Relaxed structures: C49-TiSi2 on Ga2AsP(001)

The contact is strained to fit the semiconductor's face, in one or more orientations, and the learned potential PET-MAD chose the terminations. DFT then relaxed each cell, with the semiconductor's middle held.

A periodic cell with two interfaces (As21Ga36P21Si50Ti30), relaxed in r2SCAN:
158
Lattice="7.8608 0 0 0 7.8615 0 -0.3533 2.7963 45.49" pbc="T T T"
As 0 1.965 1.39
As 3.93 1.965 1.39
As 0 5.896 1.39
As 3.93 5.896 1.39
Ga 1.965 1.965 2.83
Ga 5.896 1.965 2.83
Ga 1.965 5.896 2.83
Ga 5.896 5.896 2.83
P 1.965 3.931 4.172
P 5.896 3.931 4.172
P 1.965 7.862 4.172
P 5.896 7.861 4.172
Ga 0 3.931 5.513
Ga 3.93 3.931 5.513
Ga 0 7.861 5.513
Ga 3.93 7.862 5.513
As 3.933 1.963 6.899
As 0.003 1.966 6.976
As -0.001 5.896 6.958
As 3.931 5.897 6.986
Ga 2.023 1.885 8.366
Ga 5.843 2.039 8.365
Ga 1.945 5.806 8.426
Ga 5.914 5.982 8.431
P 2.126 3.804 9.748
P 6.039 3.991 9.728
P 1.815 7.791 9.731
P 5.75 7.989 9.76
Ga 0.14 3.256 10.969
Ga 7.724 8.483 11.021
Ga 4.139 3.98 11.112
Ga 3.727 7.843 11.089
As 3.999 5.942 12.737
As 2.571 1.221 13.028
As 0.787 4.388 13.049
As 5.474 2.832 13.069
P 7.229 7.544 13.123
Ti 0.071 1.993 13.906
Ti 3.192 3.574 13.986
Ti 6.371 5.224 13.959
Ti 1.623 6.74 13.952
Ti 4.866 8.333 13.997
Si 1.643 2.804 15.94
Si 7.151 3.606 15.932
Si 4.786 4.396 15.941
Si 2.433 5.176 15.945
Si 3.236 7.524 15.938
Si 0.872 8.311 15.948
Si 6.378 1.247 15.959
Si 4.014 2.027 15.959
Si 0.077 5.959 15.957
Si 5.583 6.744 15.961
Ti 2.432 1.239 17.968
Ti 5.591 2.816 17.969
Ti 0.864 4.383 17.97
Ti 4.008 5.957 17.981
Ti 7.158 7.534 17.981
Si 3.225 3.597 18.544
Si 1.651 6.741 18.549
Si 4.795 8.317 18.545
Si 0.081 2.028 18.558
Si 6.371 5.173 18.55
Si 4.012 2.027 20.14
Si 7.157 3.602 20.145
Si 2.437 5.167 20.139
Si 5.583 6.747 20.14
Si 0.866 8.314 20.145
Ti 1.655 2.811 20.755
Ti 4.798 4.385 20.752
Ti 0.08 5.957 20.755
Ti 3.224 7.529 20.752
Ti 6.369 9.103 20.755
Si 5.584 2.812 22.741
Si 3.226 3.599 22.749
Si 0.867 4.385 22.742
Si 4.011 5.957 22.742
Si 7.156 7.529 22.743
Si 4.797 8.315 22.749
Si 2.439 9.101 22.742
Si 0.081 2.026 22.751
Si 6.37 5.171 22.75
Si 1.653 6.743 22.75
Ti 4.013 2.024 24.738
Ti 7.155 3.599 24.739
Ti 2.439 5.17 24.739
Ti 5.583 6.743 24.742
Ti 0.868 8.314 24.739
Si 4.796 4.385 25.348
Si 6.371 9.099 25.349
Si 1.654 2.811 25.351
Si 0.082 5.955 25.352
Si 3.225 7.53 25.353
Si 5.583 2.81 26.935
Si 0.869 4.383 26.942
Si 4.013 5.957 26.944
Si 7.154 7.528 26.945
Si 2.439 9.101 26.945
Ti 0.077 2.028 27.521
Ti 3.229 3.594 27.522
Ti 6.371 5.163 27.522
Ti 1.655 6.742 27.515
Ti 4.796 8.321 27.532
Si 1.651 2.812 29.54
Si 7.162 3.606 29.545
Si 4.805 4.373 29.54
Si 2.437 5.167 29.537
Si 0.091 5.966 29.547
Si 5.585 6.741 29.529
Si 0.873 8.316 29.533
Si 4.005 2.02 29.56
Si 3.219 7.517 29.567
Si 6.365 9.112 29.555
Ti 0.88 4.378 31.54
Ti 4.046 5.886 31.51
Ti 7.15 7.553 31.504
Ti 2.392 9.121 31.545
Ti 5.598 2.849 31.591
P 3.228 3.523 32.346
P 0.066 2.109 32.356
P 6.425 5.309 32.35
As 4.766 8.184 32.425
P 1.639 6.73 32.675
Ga -0.256 6.442 34.235
Ga 3.456 6.954 34.294
Ga 6.875 2.625 34.391
Ga 4.243 2.958 34.384
As 3.692 4.927 35.729
As 7.389 8.488 35.702
As -0.274 4.575 35.759
As 3.497 8.873 35.757
Ga 1.7 4.735 37.173
Ga 5.616 4.818 37.21
Ga 5.474 8.63 37.2
Ga 1.513 8.714 37.161
P 1.609 2.792 38.54
P 5.543 2.793 38.505
P 1.612 6.727 38.505
P 5.543 6.727 38.584
Ga 3.577 2.796 39.88
Ga 7.507 2.796 39.88
Ga 3.577 6.727 39.88
Ga 7.507 6.727 39.88
As 3.577 4.762 41.319
As 7.507 4.762 41.319
As 3.577 8.692 41.319
As 7.507 8.692 41.319
Ga 1.612 4.762 42.759
Ga 5.542 4.762 42.759
Ga 1.612 8.692 42.759
Ga 5.542 8.692 42.759
P 1.612 2.796 44.1
P 5.542 2.796 44.1
P 1.612 6.727 44.1
P 5.542 6.727 44.1
Ga -0.353 2.796 45.442
Ga 3.577 2.796 45.442
Ga -0.353 6.727 45.442
Ga 3.577 6.727 45.442
